Relaxed structures from a DFT study of an O vacancy holding one H in amorphous InGaZnO4 (cooled at 3 K/ps)

They can include metastable forms and reference structures, such as a clean host or a free molecule. Learned potentials proposed many of the starting structures, and made any amorphous part.

A periodic cell (Ga24HIn24O95Zn24, charge +1), relaxed in HSE06:
168
Lattice="12.8984 0 0 0 12.8984 0 0 0 12.8984" pbc="T T T"
Zn 3.391 6.579 0.224
O 9.645 11.915 0.227
O 11.366 1.368 0.34
O 1.48 2.881 0.271
O 7.66 4.259 0.343
O 4.679 2.224 0.399
O 12.648 7.113 0.37
Ga 7.823 12.159 0.362
Zn 7.962 6.349 0.501
O 11.573 4.016 0.595
O 5.818 12.221 0.598
Ga 10.916 7.669 0.832
O 9.74 6.35 1.037
O 7.822 1.018 1.071
Zn 5.857 4.721 1.337
O 4.857 9.461 1.284
O 7.595 10.57 1.443
Ga 0.926 12.2 1.355
In 12.746 2.396 1.529
O 3.934 5.028 1.526
Zn 10.629 0.014 1.599
In 3.12 3.08 1.645
O 6.458 6.621 1.643
O 12.113 11.574 1.627
O 2.649 7.635 1.676
In 5.79 1.082 1.835
In 8.368 2.846 1.785
O 0.992 5.155 1.832
Zn 10.809 5.021 2.109
Zn 3.064 9.49 2.102
O 2.355 11.318 2.051
O 10.702 8.874 2.221
Ga 5.912 10.576 2.211
In 0.673 7.263 2.309
O 0.862 0.819 2.44
Zn 8.997 9.789 2.366
O 6.473 3.104 2.653
O 3.976 1.49 2.883
Zn 3.473 6.351 2.965
O 9.454 3.968 3.059
O 11.703 6.509 3.089
Zn 3.368 12.514 3.11
O 10.278 1.173 3.195
O 5.307 12.048 3.152
O 12.216 3.453 3.262
O 0.512 9.134 3.252
In 11.753 10.405 3.289
In 6.705 7.494 3.466
O 2.136 3.291 3.551
Ga 0.815 4.551 3.599
O 9.757 11.147 3.723
O 8.702 8.31 3.775
O 6.164 9.478 3.832
O 7.172 0.879 3.916
Ga 10.476 7.574 3.949
O 1.718 6.236 4.011
Zn 8.944 0.053 4.186
O 3.245 9.511 4.16
Zn 0.742 0.324 4.279
Ga 11.123 2.397 4.293
O 4.732 6.849 4.285
Ga 6.39 2.518 4.51
O 7.13 5.855 4.692
In 3.393 2.22 4.831
O 4.926 3.686 4.834
Ga 6.08 12.448 4.822
In 8.794 4.719 4.898
O 12.783 11.476 4.888
O 2.589 0.138 4.981
In 1.407 9.79 4.982
O 11.006 9.024 5.114
Ga 4.801 9.568 5.086
Ga 5.409 5.412 5.163
O 10.115 6.309 5.347
In 8.954 9.893 5.317
O 12.445 1.464 5.373
O 7.614 11.561 5.475
O 5.301 1.161 5.644
O 10.4 3.43 5.662
O 0.19 4.84 5.668
Ga 1.142 6.452 5.692
O 7.546 3.216 5.789
O 4.872 11.325 5.764
O 9.595 0.551 6.085
O 0.597 8.124 6.169
In 11.481 12.522 6.226
Zn 0.58 2.887 6.398
Zn 11.273 5.068 6.42
Ga 3.315 12.049 6.402
O 2.505 2.917 6.596
Zn 9.148 2.303 6.678
O 7.976 8.636 6.654
O 5.052 8.741 6.724
Ga 11.845 8.845 6.777
O 2.205 10.604 6.775
O 2.52 6.092 6.911
Zn 9.058 7.113 6.905
O 5.225 5.437 7.022
O 10.166 10.928 7.045
In 8.307 12.157 7.339
O 8.573 5.355 7.414
Ga 5.346 1.151 7.533
H 1.933 5.811 7.641
In 6.888 4.177 7.742
O 3.814 0.166 7.841
In 3.658 4.059 7.803
O 10.738 7.809 7.754
Ga 6.599 9.045 7.784
In 4.241 7.202 7.891
O 5.292 2.877 8.145
O 12.644 9.873 8.118
O 12.123 12.712 8.147
O 6.958 0.625 8.152
O 12.819 2.805 8.212
O 8.621 2.887 8.402
O 11.346 5.171 8.436
Ga 1.59 9.853 8.36
O 7.14 10.639 8.507
O 5.941 7.785 8.994
O 2.587 8.267 8.994
In 11.05 11.112 9.061
Ga 12.676 1.231 9.153
Ga 0.039 4.369 9.166
In 9.311 4.716 9.345
O 3.697 5.553 9.296
Ga 11.284 6.93 9.25
O 9.145 12.511 9.338
Zn 2.971 12.791 9.555
O 2.294 10.893 9.727
In 8.125 1.436 9.806
In 1.659 6.378 9.803
O 7.209 4.933 9.873
O 1.35 0.844 9.992
Ga 8.058 11.089 10.023
O 12.779 7.48 10.091
O 9.8 6.559 10.233
O 9.46 9.966 10.313
O 11.431 1.413 10.482
In 6.042 6.577 10.674
O 3.357 2.759 10.777
O 12.47 4.185 10.947
In 3.296 9.213 10.895
O 4.34 0.14 10.975
O 6.556 2.167 11.006
O 9.061 3.238 10.983
O 11.945 11.277 10.957
Zn 3.705 4.582 11.142
Zn 9.136 8.145 11.11
O 5.095 10.094 11.304
Zn 1.038 11.198 11.273
O 7.271 11.983 11.391
Ga 4.784 1.867 11.497
Ga 7.129 3.867 11.493
Zn 1.801 1.763 11.61
O 4.374 7.537 11.707
Zn 12.009 0.148 11.846
In 10.941 2.957 11.793
O 2.158 5.735 11.765
Zn 12.81 8.424 11.782
Ga 5.404 11.796 11.758
O 5.491 4.891 11.854
O 7.388 7.674 11.931
O 1.528 9.429 11.939
Zn 10.469 10.575 12.107
O 10.775 8.691 12.206
O 1.032 12.737 12.493
In 0.421 5.015 12.744
Zn 5.766 8.694 12.695

A periodic cell (Ga24HIn24O95Zn24, charge +1), relaxed in r2SCAN:
168
Lattice="12.8984 0 0 0 12.8984 0 0 0 12.8984" pbc="T T T"
Zn 3.268 6.593 0.163
O 9.699 11.972 0.155
O 1.477 2.9 0.282
O 12.638 7.111 0.335
Ga 7.865 12.206 0.338
O 11.364 1.382 0.411
O 4.73 2.24 0.411
O 7.631 4.325 0.359
Zn 7.998 6.393 0.413
O 11.575 4.042 0.64
O 5.855 12.235 0.605
Ga 10.902 7.657 0.784
O 7.874 1.049 1.091
Zn 5.789 4.899 1.073
O 9.719 6.352 1.115
O 4.843 9.528 1.258
O 6.41 6.848 1.445
O 7.649 10.61 1.418
Ga 0.918 12.208 1.352
O 3.924 5.09 1.493
Zn 10.609 0.021 1.644
In 12.762 2.426 1.574
In 3.167 3.103 1.608
O 2.649 7.675 1.646
O 12.099 11.587 1.623
In 8.336 2.924 1.817
O 1.035 5.221 1.781
In 5.823 1.102 1.872
Zn 3.07 9.524 2.083
Ga 5.932 10.649 2.145
O 2.342 11.339 2.084
Zn 10.823 5.028 2.157
O 10.716 8.861 2.187
In 0.668 7.311 2.282
Zn 9.004 9.765 2.35
O 0.889 0.831 2.445
O 6.457 3.102 2.71
O 3.97 1.505 2.888
Zn 3.489 6.412 2.931
O 9.544 3.894 3.145
O 11.748 6.49 3.118
O 5.303 12.085 3.145
Zn 3.361 12.554 3.105
O 0.543 9.168 3.223
O 10.348 1.136 3.258
O 12.29 3.499 3.348
In 11.75 10.39 3.278
In 6.714 7.534 3.374
O 2.182 3.355 3.496
Ga 0.887 4.626 3.526
O 9.754 11.152 3.715
O 8.725 8.297 3.764
O 6.211 9.536 3.779
O 7.188 0.886 3.953
O 1.747 6.271 4.031
Ga 10.5 7.553 3.956
O 3.271 9.51 4.133
Zn 8.944 0.057 4.189
Zn 0.711 0.26 4.238
O 4.768 6.901 4.23
Ga 11.11 2.45 4.306
Ga 6.375 2.543 4.545
O 7.15 5.806 4.492
In 3.362 2.26 4.817
Ga 6.073 12.477 4.826
O 4.896 3.727 4.908
O 12.781 11.452 4.884
O 2.542 0.196 5.014
In 8.81 4.73 4.969
Ga 4.842 9.623 5.031
In 1.439 9.849 4.962
Ga 5.449 5.459 5.116
O 11.032 9.015 5.102
In 8.949 9.887 5.311
O 12.406 1.355 5.375
O 10.171 6.301 5.373
O 7.583 11.54 5.476
O 5.268 1.2 5.644
O 10.448 3.432 5.738
O 4.845 11.375 5.747
O 7.549 3.215 5.825
O 0.279 5.022 5.832
Ga 1.404 6.598 5.784
O 9.553 0.551 6.1
O 0.675 8.214 6.183
In 11.418 12.454 6.216
H 0.924 4.411 6.251
Ga 3.302 12.092 6.422
O 2.319 3.073 6.508
Zn 11.278 5.066 6.511
Zn 0.632 2.229 6.639
Zn 9.155 2.299 6.717
O 8.015 8.616 6.668
O 5.113 8.809 6.659
Ga 11.877 8.842 6.769
O 2.201 10.651 6.786
Zn 9.101 7.111 6.942
O 5.342 5.534 6.977
O 2.655 6.153 7.001
O 10.132 10.889 7.03
In 8.247 12.183 7.337
O 8.602 5.336 7.379
Ga 5.292 1.228 7.547
In 3.605 4.274 7.652
In 6.861 4.184 7.764
In 4.248 7.293 7.81
O 10.796 7.767 7.75
Ga 6.622 9.069 7.763
O 3.745 0.251 7.852
O 5.162 2.969 8.098
O 12.633 9.878 8.131
O 12.091 12.69 8.147
O 6.902 0.677 8.165
O 12.709 2.7 8.27
O 8.616 2.875 8.436
Ga 1.588 9.872 8.366
O 11.374 5.122 8.482
O 7.105 10.674 8.496
O 5.928 7.844 8.968
O 2.602 8.317 8.984
In 11.018 11.074 9.066
Ga 0.083 4.287 9.197
Ga 12.551 1.152 9.276
Ga 11.334 6.897 9.265
O 9.13 12.49 9.309
In 9.324 4.696 9.352
O 3.848 5.611 9.352
In 1.735 6.315 9.56
Zn 2.942 12.815 9.586
O 2.282 10.925 9.738
In 8.121 1.404 9.849
O 7.2 4.938 9.856
O 1.292 0.841 10.013
Ga 8.027 11.086 10.022
O 12.859 7.427 10.055
O 9.832 6.539 10.235
O 9.425 9.95 10.297
O 11.268 1.32 10.557
In 5.941 6.557 10.593
O 3.314 2.721 10.834
In 3.323 9.226 10.904
O 4.324 0.114 11
O 6.529 2.177 10.998
O 9.022 3.25 11.034
O 12.454 4.072 10.962
Zn 9.098 8.127 11.042
O 11.929 11.246 10.97
Zn 3.667 4.555 11.107
O 5.156 10.062 11.305
Zn 1.02 11.207 11.273
O 7.28 12.059 11.368
Ga 4.768 1.847 11.512
Ga 7.127 3.872 11.483
Zn 1.743 1.744 11.64
O 2.134 5.732 11.676
O 4.364 7.53 11.732
Zn 12.873 8.387 11.734
O 7.383 7.616 11.841
Ga 5.411 11.766 11.77
Zn 11.882 0.072 11.945
In 10.899 2.932 11.86
O 5.472 4.867 11.86
O 1.538 9.451 11.964
O 10.763 8.651 12.144
Zn 10.448 10.522 12.12
O 0.986 12.751 12.494
In 0.425 5.01 12.691
Zn 5.773 8.513 12.829

A periodic cell (Ga24HIn24O95Zn24, charge +1), relaxed in HSE06:
168
Lattice="12.8984 0 0 0 12.8984 0 0 0 12.8984" pbc="T T T"
Zn 3.21 6.617 0.148
O 9.683 11.955 0.198
O 1.486 2.875 0.305
O 7.578 4.352 0.323
O 12.626 7.119 0.344
O 11.367 1.373 0.393
O 4.767 2.226 0.399
Zn 7.985 6.433 0.386
Ga 7.855 12.191 0.35
O 11.595 4.019 0.632
O 5.838 12.224 0.61
Ga 10.9 7.69 0.792
Zn 5.738 5.009 0.967
O 9.716 6.374 1.036
O 7.861 1.04 1.094
O 4.823 9.533 1.256
O 6.412 6.878 1.433
O 7.627 10.602 1.423
Ga 0.917 12.2 1.374
O 3.895 5.081 1.456
Zn 10.632 0.019 1.643
In 12.753 2.401 1.56
In 3.208 3.07 1.567
O 12.106 11.567 1.634
In 8.259 2.946 1.747
O 1.044 5.251 1.739
O 2.608 7.66 1.673
In 5.822 1.074 1.873
Zn 10.794 5.049 2.084
Zn 3.064 9.507 2.099
Ga 5.92 10.637 2.146
O 2.327 11.323 2.109
O 10.693 8.881 2.199
In 0.627 7.308 2.301
Zn 8.986 9.802 2.387
O 0.853 0.822 2.459
O 6.454 3.024 2.739
O 3.97 1.467 2.853
Zn 3.445 6.373 2.923
O 9.508 3.904 3.014
O 11.684 6.513 3.067
Zn 3.386 12.513 3.122
O 5.336 12.08 3.155
O 10.448 1.111 3.299
O 0.514 9.151 3.255
In 11.744 10.393 3.291
O 12.338 3.484 3.356
Ga 0.945 4.566 3.424
In 6.693 7.533 3.366
O 2.261 3.347 3.452
O 9.764 11.149 3.749
O 8.694 8.329 3.774
O 6.171 9.513 3.769
Ga 10.459 7.572 3.939
O 7.243 0.845 4.003
O 1.644 6.189 4.058
O 3.256 9.499 4.15
Zn 9.007 0.076 4.207
O 4.754 6.846 4.192
Zn 0.729 0.265 4.266
Ga 11.207 2.412 4.348
O 7.155 5.813 4.465
Ga 6.412 2.496 4.563
In 3.416 2.233 4.778
In 8.811 4.694 4.82
Ga 6.112 12.446 4.838
O 4.938 3.697 4.92
O 12.77 11.459 4.895
O 2.572 0.174 4.992
Ga 4.83 9.623 5.037
In 1.434 9.858 4.964
Ga 5.467 5.433 5.088
O 11.022 8.998 5.119
O 10.072 6.297 5.306
In 8.972 9.891 5.345
O 12.466 1.384 5.429
O 7.588 11.499 5.529
O 5.297 1.178 5.635
O 10.441 3.454 5.674
O 4.847 11.367 5.737
O 7.587 3.241 5.795
Ga 1.369 6.571 5.804
O 9.59 0.557 6.13
O 0.168 5.148 6.195
O 0.709 8.228 6.174
In 11.447 12.466 6.244
Ga 3.315 12.094 6.418
O 2.478 2.966 6.512
Zn 0.7 2.41 6.597
Zn 11.102 5.134 6.574
Zn 9.182 2.33 6.701
O 8.026 8.642 6.708
O 5.114 8.804 6.657
Ga 11.903 8.793 6.762
O 2.191 10.67 6.78
O 2.706 6.142 6.93
Zn 9.057 7.103 6.904
H 0.58 4.86 7.022
O 5.386 5.541 6.95
O 10.138 10.913 7.055
O 8.653 5.332 7.417
In 8.268 12.188 7.35
Ga 5.303 1.239 7.534
In 3.664 4.275 7.579
In 6.902 4.2 7.728
O 10.854 7.637 7.673
O 3.783 0.231 7.849
In 4.247 7.281 7.784
Ga 6.609 9.088 7.771
O 6.912 0.677 8.143
O 5.218 2.984 8.072
O 12.622 9.845 8.129
O 12.105 12.671 8.165
O 12.779 2.704 8.275
Ga 1.582 9.863 8.344
O 8.622 2.89 8.428
O 7.111 10.678 8.516
O 11.318 5.062 8.57
O 5.899 7.848 8.957
O 2.587 8.298 8.956
In 11.033 11.07 9.068
Ga 0.047 4.274 9.242
Ga 12.603 1.148 9.253
O 3.811 5.589 9.297
Ga 11.318 6.87 9.265
O 9.114 12.525 9.329
In 9.303 4.71 9.393
In 1.723 6.305 9.538
Zn 2.967 12.793 9.573
O 2.284 10.902 9.719
In 8.101 1.431 9.804
O 7.192 4.951 9.849
O 1.314 0.803 10.03
Ga 8.041 11.105 10.026
O 12.842 7.395 10.052
O 9.805 6.58 10.222
O 9.449 9.981 10.283
O 11.334 1.343 10.544
In 5.945 6.583 10.582
O 3.327 2.708 10.856
In 3.302 9.207 10.867
O 4.344 0.106 10.997
O 6.538 2.182 10.981
O 9.033 3.262 11.04
O 12.475 4.047 10.999
Zn 9.107 8.164 11.046
O 11.94 11.259 10.961
Zn 3.65 4.556 11.051
O 5.106 10.057 11.311
Zn 1.033 11.197 11.27
O 7.271 12.001 11.399
Ga 4.784 1.833 11.506
Ga 7.105 3.883 11.454
Zn 1.767 1.727 11.65
O 2.113 5.729 11.648
O 4.34 7.525 11.713
Zn 12.858 8.37 11.723
O 5.45 4.889 11.805
O 7.365 7.65 11.814
Ga 5.404 11.749 11.78
Zn 11.944 0.094 11.919
In 10.904 2.917 11.853
O 1.535 9.427 11.928
Zn 10.469 10.557 12.118
O 10.763 8.681 12.156
O 1.007 12.728 12.515
In 0.421 5.014 12.685
Zn 5.736 8.557 12.785

A periodic cell (Ga24HIn24O95Zn24, charge +1), relaxed in r2SCAN:
168
Lattice="12.8984 0 0 0 12.8984 0 0 0 12.8984" pbc="T T T"
O 9.687 11.966 0.128
Zn 3.42 6.479 0.23
O 11.255 1.485 0.284
O 1.445 2.919 0.28
Ga 7.863 12.155 0.329
O 4.652 2.183 0.38
O 7.805 4.237 0.357
Zn 8.05 6.335 0.433
O 12.729 7.152 0.356
O 5.84 12.179 0.603
O 11.604 4.09 0.727
Ga 10.986 7.718 0.756
O 7.827 1.013 1.022
O 9.82 6.383 1.012
Zn 5.914 4.746 1.293
O 4.889 9.446 1.3
Ga 0.899 12.173 1.294
O 7.658 10.595 1.44
O 6.492 6.709 1.508
O 12.066 11.58 1.548
Zn 10.615 0.035 1.553
In 12.75 2.4 1.568
In 3.117 3.108 1.639
O 3.989 5.032 1.582
O 2.675 7.638 1.644
In 5.799 1.082 1.816
In 8.446 2.78 1.872
O 1.049 5.204 1.898
O 2.379 11.343 1.945
Zn 3.07 9.507 2.064
Zn 10.809 5.087 2.21
O 10.743 8.882 2.186
Ga 5.937 10.628 2.158
O 0.795 0.775 2.433
In 0.712 7.285 2.353
Zn 9.03 9.768 2.35
O 6.494 3.132 2.6
O 3.969 1.499 2.854
Zn 3.462 6.369 2.976
O 10.183 1.259 3.097
O 9.49 3.981 3.148
O 5.293 12.074 3.13
Zn 3.345 12.521 3.062
O 11.762 6.524 3.153
O 0.562 9.187 3.205
O 12.211 3.491 3.297
In 11.781 10.428 3.254
In 6.715 7.543 3.379
O 2.064 3.247 3.52
Ga 0.82 4.591 3.664
O 9.793 11.173 3.719
O 8.745 8.322 3.772
O 6.237 9.539 3.797
O 7.163 0.92 3.87
Ga 10.514 7.585 3.977
Zn 8.912 0.048 4.141
O 1.793 6.228 4.128
O 3.282 9.591 4.109
O 4.745 6.95 4.243
Zn 0.726 0.35 4.28
Ga 11.038 2.47 4.268
Ga 6.356 2.573 4.457
O 7.108 5.86 4.563
O 4.89 3.749 4.738
In 3.381 2.23 4.787
Ga 6.065 12.487 4.793
O 2.575 0.133 4.925
O 12.782 11.492 4.856
In 8.76 4.763 4.976
Ga 4.85 9.61 5.029
In 1.436 9.779 4.969
Ga 5.39 5.469 5.092
O 11.054 9.009 5.162
O 12.379 1.483 5.338
In 8.978 9.903 5.315
O 10.13 6.314 5.358
O 7.608 11.582 5.416
O 5.279 1.212 5.59
O 10.377 3.442 5.721
O 0.213 4.824 5.694
O 7.484 3.232 5.783
O 4.886 11.361 5.754
Ga 1.322 6.364 5.89
O 9.54 0.582 6.029
In 11.42 12.523 6.138
O 0.715 8.101 6.157
Zn 0.572 2.899 6.316
Zn 11.312 5.088 6.404
Ga 3.303 12.064 6.352
O 2.487 2.901 6.522
O 5.136 8.766 6.643
Zn 9.073 2.306 6.663
O 8.082 8.652 6.721
O 2.178 10.649 6.749
Ga 11.96 8.703 6.787
O 5.188 5.487 6.95
Zn 9.142 7.126 6.947
O 10.106 10.967 7.013
O 2.458 6.048 7.26
In 8.239 12.178 7.308
O 8.482 5.389 7.361
Ga 5.264 1.236 7.483
In 3.508 4.203 7.72
In 6.771 4.199 7.715
O 10.963 7.497 7.713
O 3.766 0.203 7.79
In 4.204 7.263 7.775
Ga 6.626 9.022 7.781
O 6.869 0.654 8.1
O 5.146 2.946 8.118
O 12.646 9.806 8.143
O 12.111 12.678 8.066
O 0.303 2.711 8.238
Ga 1.634 9.843 8.332
O 8.53 2.899 8.376
O 11.285 4.888 8.46
O 7.122 10.645 8.499
O 5.946 7.725 8.923
O 2.714 8.377 8.889
Ga 0.006 1.053 9.036
In 11.028 11.066 8.985
In 9.175 4.75 9.3
Ga 11.425 6.674 9.301
O 9.114 12.548 9.307
O 3.757 5.501 9.445
Ga 12.223 3.608 9.456
Zn 3.11 12.673 9.526
O 2.303 10.866 9.726
In 8.026 1.421 9.76
O 7.119 4.898 9.869
In 2.024 6.611 9.981
Ga 8.087 11.073 9.998
O 1.399 0.566 10.057
O 0.04 7.249 10.066
O 9.846 6.526 10.199
O 9.512 9.955 10.233
O 11.69 1.906 10.287
In 5.986 6.556 10.653
O 3.317 2.603 10.779
O 9.019 3.237 10.942
O 11.853 11.574 10.86
O 4.391 0.032 10.972
O 6.534 2.139 11.024
O 12.247 4.477 11.032
Zn 9.196 8.145 11.05
In 3.16 9.293 11.118
Zn 0.972 11.505 11.122
Zn 3.787 4.399 11.18
H 2.026 7.825 11.408
O 5.065 9.992 11.35
O 7.281 11.923 11.381
Ga 4.777 1.76 11.501
Ga 7.13 3.834 11.541
Zn 1.83 1.67 11.687
Zn 11.902 0.375 11.766
O 2.247 5.46 11.813
O 4.443 7.462 11.791
Zn 0.105 8.447 11.753
Ga 5.43 11.677 11.779
O 7.466 7.626 11.861
In 10.755 3.187 11.994
O 5.533 4.819 11.963
O 10.888 8.723 12.103
O 1.331 9.887 12.116
Zn 10.585 10.608 12.087
O 0.907 0.061 12.524
In 0.464 5.04 12.802
Zn 5.809 8.511 12.81

A periodic cell (Ga24HIn24O95Zn24, charge +1), relaxed in HSE06:
168
Lattice="12.8984 0 0 0 12.8984 0 0 0 12.8984" pbc="T T T"
Zn 3.409 6.492 0.219
O 9.68 11.971 0.155
O 11.268 1.492 0.283
O 1.452 2.908 0.302
O 7.748 4.254 0.34
Ga 7.859 12.161 0.35
O 4.672 2.184 0.394
Zn 8.032 6.366 0.439
O 12.717 7.163 0.36
O 5.842 12.2 0.609
O 11.606 4.081 0.714
Ga 10.98 7.737 0.773
O 9.817 6.395 0.961
O 7.828 1.022 1.054
Zn 5.891 4.766 1.28
O 4.887 9.472 1.288
Ga 0.894 12.19 1.316
O 7.651 10.614 1.465
Zn 10.625 0.05 1.563
In 12.75 2.408 1.565
In 3.127 3.103 1.631
O 3.974 5.027 1.568
O 6.506 6.69 1.553
O 2.661 7.641 1.646
O 12.072 11.586 1.575
In 5.797 1.079 1.832
In 8.384 2.825 1.832
O 1.016 5.211 1.886
O 2.361 11.344 1.969
Zn 3.078 9.507 2.067
Zn 10.793 5.101 2.17
O 10.721 8.899 2.195
Ga 5.938 10.622 2.175
In 0.698 7.288 2.347
O 0.778 0.789 2.446
Zn 9.014 9.792 2.397
O 6.471 3.115 2.623
O 3.966 1.497 2.85
Zn 3.452 6.365 2.971
O 9.456 3.998 3.074
O 11.726 6.549 3.115
O 5.303 12.072 3.138
Zn 3.354 12.515 3.074
O 10.244 1.218 3.154
O 0.533 9.176 3.225
O 12.223 3.475 3.303
In 11.771 10.429 3.259
In 6.713 7.532 3.405
O 2.096 3.275 3.51
Ga 0.823 4.586 3.642
O 8.732 8.335 3.797
O 6.211 9.518 3.795
O 9.795 11.16 3.764
O 7.172 0.907 3.897
Ga 10.498 7.593 3.979
O 1.756 6.234 4.089
O 3.274 9.578 4.121
Zn 8.931 0.058 4.168
O 4.752 6.912 4.235
Zn 0.724 0.336 4.29
Ga 11.098 2.424 4.293
Ga 6.361 2.556 4.476
O 7.127 5.869 4.598
In 3.386 2.235 4.773
O 4.905 3.739 4.778
Ga 6.075 12.479 4.804
O 2.578 0.141 4.926
In 8.771 4.738 4.911
O 12.764 11.486 4.865
Ga 4.842 9.614 5.036
In 1.431 9.779 4.961
Ga 5.41 5.46 5.107
O 11.042 8.993 5.184
O 10.11 6.293 5.328
O 12.406 1.472 5.379
In 8.988 9.902 5.353
O 7.605 11.566 5.448
O 5.279 1.205 5.59
O 10.38 3.439 5.68
O 0.216 4.836 5.706
O 4.873 11.362 5.747
O 7.506 3.24 5.77
Ga 1.326 6.375 5.852
O 9.551 0.575 6.066
O 0.725 8.107 6.147
In 11.421 12.512 6.157
Zn 0.596 2.916 6.341
Zn 11.3 5.091 6.399
Ga 3.3 12.072 6.351
O 2.51 2.898 6.512
O 5.146 8.769 6.646
Zn 9.09 2.322 6.659
O 2.165 10.658 6.734
O 8.101 8.651 6.756
Ga 11.971 8.68 6.785
Zn 9.141 7.102 6.923
O 5.239 5.499 6.966
O 10.102 10.975 7.039
O 2.563 6.064 7.111
In 8.236 12.18 7.324
O 8.508 5.373 7.386
Ga 5.261 1.246 7.478
In 3.54 4.223 7.657
In 6.798 4.202 7.705
O 11.007 7.424 7.67
O 3.772 0.205 7.787
In 4.202 7.271 7.76
Ga 6.629 9.018 7.79
O 6.861 0.656 8.095
O 5.163 2.963 8.091
O 12.64 9.788 8.142
O 12.114 12.664 8.076
O 0.318 2.692 8.254
Ga 1.63 9.842 8.312
O 8.535 2.901 8.38
O 11.285 4.855 8.477
O 7.128 10.638 8.512
O 5.918 7.73 8.93
O 2.691 8.364 8.869
Ga 0.014 1.037 9.041
In 11.034 11.057 8.988
In 9.179 4.751 9.313
Ga 11.435 6.646 9.284
O 9.085 12.566 9.322
O 3.653 5.472 9.399
Ga 12.232 3.588 9.462
Zn 3.123 12.679 9.529
In 8.01 1.436 9.739
O 2.311 10.865 9.696
O 7.129 4.913 9.868
In 2.017 6.623 10.018
Ga 8.089 11.079 10.005
O 1.397 0.546 10.069
O 0.036 7.224 10.066
O 9.855 6.538 10.174
O 9.52 9.971 10.228
O 11.7 1.894 10.287
In 6.004 6.571 10.659
O 3.326 2.58 10.806
O 11.847 11.578 10.854
O 4.408 0.037 10.978
O 6.544 2.143 11.02
O 9.035 3.262 10.951
O 12.269 4.448 11.038
Zn 9.214 8.146 11.05
Zn 3.758 4.396 11.135
In 3.144 9.3 11.068
Zn 0.973 11.506 11.111
H 2.05 7.818 11.423
O 5.025 10.013 11.351
O 7.281 11.873 11.413
Ga 4.793 1.759 11.519
Ga 7.112 3.85 11.518
Zn 1.84 1.656 11.706
Zn 0.072 8.445 11.747
Zn 11.922 0.377 11.77
O 2.235 5.457 11.826
O 4.443 7.466 11.767
Ga 5.43 11.683 11.796
O 5.507 4.829 11.911
O 7.459 7.649 11.852
In 10.772 3.177 11.984
O 10.876 8.742 12.121
O 1.328 9.868 12.056
Zn 10.573 10.63 12.08
O 0.913 0.046 12.536
Zn 5.774 8.578 12.749
In 0.455 5.045 12.803
